Relaxed surfaces of Nb3Os (Pm-3n)

Miller indices refer to the conventional cell with roughly a = 5.1 Å. A slab's termination, or an adsorbate's site, needn't be the most stable one. Unless it was free, the lattice is the bulk crystal's, which may come from another functional.

A (100) slab with Nb beyond the crystal's formula (16 Nb and 5 Os atoms), relaxed in r2SCAN:
21
Lattice="5.1465 0 0 0 5.1465 0 0 0 27.6463" pbc="T T F"
Nb 0 2.573 7.497
Os 0 0 8.682
Nb 2.573 1.292 8.727
Nb 2.573 3.855 8.727
Nb 0 2.573 9.94
Nb 1.291 0 11.252
Nb 3.856 0 11.252
Os 2.573 2.573 11.254
Nb 0 2.573 12.507
Os 0 0 13.823
Nb 2.573 1.288 13.823
Nb 2.573 3.859 13.823
Nb 0 2.573 15.14
Nb 1.291 0 16.395
Nb 3.856 0 16.395
Os 2.573 2.573 16.392
Nb 0 2.573 17.706
Nb 2.573 1.292 18.919
Nb 2.573 3.855 18.919
Os 0 0 18.964
Nb 0 2.573 20.149

A (100) slab (24 Nb and 8 Os atoms), relaxed in r2SCAN:
32
Lattice="7.2783 0 0 0 7.2783 0 0 0 25.073" pbc="T T F"
Nb 1.82 1.82 7.531
Os 0.07 0.07 8.803
Nb 4.546 0.926 8.765
Nb 6.371 2.713 8.765
Os 3.569 3.569 8.803
Nb 0.926 4.546 8.765
Nb 2.713 6.371 8.765
Nb 5.459 5.459 9.678
Nb 1.82 1.82 9.988
Os 7.26 3.657 11.238
Os 3.657 7.26 11.238
Nb 6.347 0.881 11.267
Nb 4.57 2.758 11.267
Nb 2.758 4.57 11.267
Nb 0.881 6.347 11.267
Nb 1.82 1.82 12.537
Nb 5.459 5.459 12.537
Nb 4.57 0.881 13.806
Nb 6.347 2.758 13.806
Os 3.657 3.657 13.835
Nb 0.881 4.57 13.806
Nb 2.758 6.347 13.806
Os 7.26 7.26 13.835
Nb 1.82 1.82 15.085
Nb 5.459 5.459 15.395
Os 3.569 0.07 16.27
Nb 6.371 0.926 16.308
Nb 4.546 2.713 16.308
Os 0.07 3.569 16.27
Nb 2.713 4.546 16.308
Nb 0.926 6.371 16.308
Nb 1.82 1.82 17.542

A (100) slab with Nb7 beyond the crystal's formula (19 Nb and 4 Os atoms), relaxed in r2SCAN:
23
Lattice="5.1465 0 0 0 5.1465 0 0 0 27.6463" pbc="T T F"
Nb 0 0 7.271
Nb 2.573 1.26 7.532
Nb 2.573 3.886 7.532
Nb 0 2.573 8.563
Nb 1.28 0 9.981
Nb 3.867 0 9.981
Os 2.573 2.573 9.978
Nb 0 2.573 11.243
Nb 2.573 1.287 12.538
Nb 2.573 3.859 12.538
Os 0 0 12.553
Nb 0 2.573 13.823
Nb 1.286 0 15.109
Nb 3.861 0 15.109
Os 2.573 2.573 15.093
Nb 0 2.573 16.403
Os 0 0 17.668
Nb 2.573 1.293 17.665
Nb 2.573 3.853 17.665
Nb 0 2.573 19.083
Nb 1.313 0 20.114
Nb 3.833 0 20.114
Nb 2.573 2.573 20.375

A (100) slab with Nb2Os beyond the crystal's formula (17 Nb and 6 Os atoms), relaxed in r2SCAN:
23
Lattice="5.1465 0 0 0 5.1465 0 0 0 27.6463" pbc="T T F"
Nb 2.573 1.224 7.518
Nb 2.573 3.922 7.518
Os 0 0 7.626
Nb 0 2.573 8.503
Os 2.573 2.573 9.946
Nb 1.279 0 10.008
Nb 3.868 0 10.008
Nb 0 2.573 11.227
Nb 2.573 1.291 12.54
Nb 2.573 3.856 12.54
Os 0 0 12.555
Nb 0 2.573 13.823
Nb 1.283 0 15.107
Nb 3.864 0 15.107
Os 2.573 2.573 15.091
Nb 0 2.573 16.419
Nb 2.573 1.294 17.638
Nb 2.573 3.852 17.638
Os 0 0 17.7
Nb 0 2.573 19.143
Os 2.573 2.573 20.02
Nb 1.349 0 20.128
Nb 3.797 0 20.128

A (100) slab with Nb6 beyond the crystal's formula (30 Nb and 8 Os atoms), relaxed in r2SCAN:
38
Lattice="5.1465 0 0 0 10.293 0 0 0 25.073" pbc="T T F"
Nb 0 0 7.305
Nb 1.242 2.613 7.523
Nb 3.904 2.613 7.523
Nb 1.242 7.68 7.523
Nb 3.904 7.68 7.523
Os 0 5.147 7.659
Nb 2.573 5.147 8.527
Nb 2.573 0 8.571
Nb 0 1.279 9.976
Os 2.573 2.567 9.961
Nb 0 3.866 10.017
Nb 0 6.427 10.017
Os 2.573 7.726 9.961
Nb 0 9.014 9.976
Nb 2.573 5.147 11.247
Nb 2.573 0 11.254
Os 0 0 12.537
Nb 1.294 2.573 12.537
Nb 3.853 2.573 12.537
Os 0 5.147 12.537
Nb 1.294 7.72 12.537
Nb 3.853 7.72 12.537
Nb 2.573 0 13.819
Nb 2.573 5.147 13.826
Nb 0 1.279 15.097
Os 2.573 2.567 15.112
Nb 0 3.866 15.056
Nb 0 6.427 15.056
Os 2.573 7.726 15.112
Nb 0 9.014 15.097
Nb 2.573 0 16.502
Nb 2.573 5.147 16.546
Os 0 5.147 17.414
Nb 1.242 2.613 17.55
Nb 3.904 2.613 17.55
Nb 1.242 7.68 17.55
Nb 3.904 7.68 17.55
Nb 0 0 17.768

A (100) slab with Nb2Os4 beyond the crystal's formula (26 Nb and 12 Os atoms), relaxed in r2SCAN:
38
Lattice="7.2783 0 0 0 7.2783 0 0 0 25.073" pbc="T T F"
Nb 6.411 0.868 7.487
Nb 2.855 4.423 7.515
Nb 1.045 6.233 7.505
Os 3.691 0.005 7.632
Os 7.273 3.587 7.632
Os 4.654 2.624 7.836
Nb 1.787 1.854 8.493
Nb 5.424 5.492 8.493
Os 7.265 0.013 9.927
Nb 4.548 0.899 10.023
Nb 6.379 2.73 10.023
Os 3.599 3.68 10.007
Nb 0.907 4.547 9.985
Nb 2.731 6.371 9.985
Nb 1.821 1.814 11.233
Nb 5.464 5.457 11.233
Os 3.639 0 12.537
Nb 4.546 2.732 12.542
Os 0 3.639 12.537
Nb 2.732 4.546 12.531
Nb 0.906 6.373 12.52
Nb 6.373 0.906 12.553
Nb 1.814 1.821 13.84
Nb 5.457 5.464 13.84
Nb 4.547 0.907 15.088
Nb 6.371 2.731 15.088
Os 3.68 3.599 15.066
Nb 0.899 4.548 15.05
Nb 2.73 6.379 15.05
Os 0.013 7.265 15.146
Nb 1.854 1.787 16.58
Nb 5.492 5.424 16.58
Os 2.624 4.654 17.237
Os 0.005 3.691 17.441
Os 3.587 7.273 17.441
Nb 6.233 1.045 17.568
Nb 4.423 2.855 17.558
Nb 0.868 6.411 17.586

A (100) slab with Os3 beyond the crystal's formula (15 Nb and 8 Os atoms), relaxed in r2SCAN:
23
Lattice="5.1465 0 0 0 5.1465 0 0 0 27.6463" pbc="T T F"
Nb 2.59 1.436 7.48
Os 0.016 0.062 7.63
Os 2.589 4.034 7.827
Nb 0.017 2.498 8.469
Os 2.585 2.507 9.984
Nb 1.294 5.137 9.992
Nb 3.875 5.137 9.994
Nb 0.013 2.562 11.218
Nb 2.584 1.277 12.541
Nb 2.584 3.847 12.537
Os 0.009 5.13 12.555
Nb 0.011 2.562 13.823
Os 2.589 2.564 15.091
Nb 1.296 5.136 15.106
Nb 3.873 5.135 15.11
Nb 0.011 2.561 16.428
Nb 2.583 1.279 17.654
Nb 2.583 3.845 17.652
Os 0.066 5.134 17.662
Nb 0.075 2.556 19.177
Os 3.686 5.13 19.819
Os 2.511 2.558 20.016
Nb 1.137 5.13 20.166
